Relaxed crystal structures

CsMnBr3 (P63/mmc), relaxed in r2SCAN+U:
{"group": "P6_3/mmc", "cell": {"a": 7.702, "c": 6.564}, "sites": [["Cs", "2c", "1/3", "2/3", 0.25], ["Mn", "2a", 0, 0, 0], ["Br", "6h", 0.839, 0.678, 0.25]]}

RbKMnBr5 (Pmmm), relaxed in r2SCAN+U:
{"group": "Pmmm", "cell": {"a": 7.346, "b": 7.23, "c": 5.337}, "sites": [["Rb", "1d", 0.5, 0, 0.5], ["K", "1g", 0, 0.5, 0.5], ["Mn", "1a", 0, 0, 0], ["Br", "1c", 0, 0, 0.5], ["Br", "4y", 0.2408, 0.2454, 0]]}
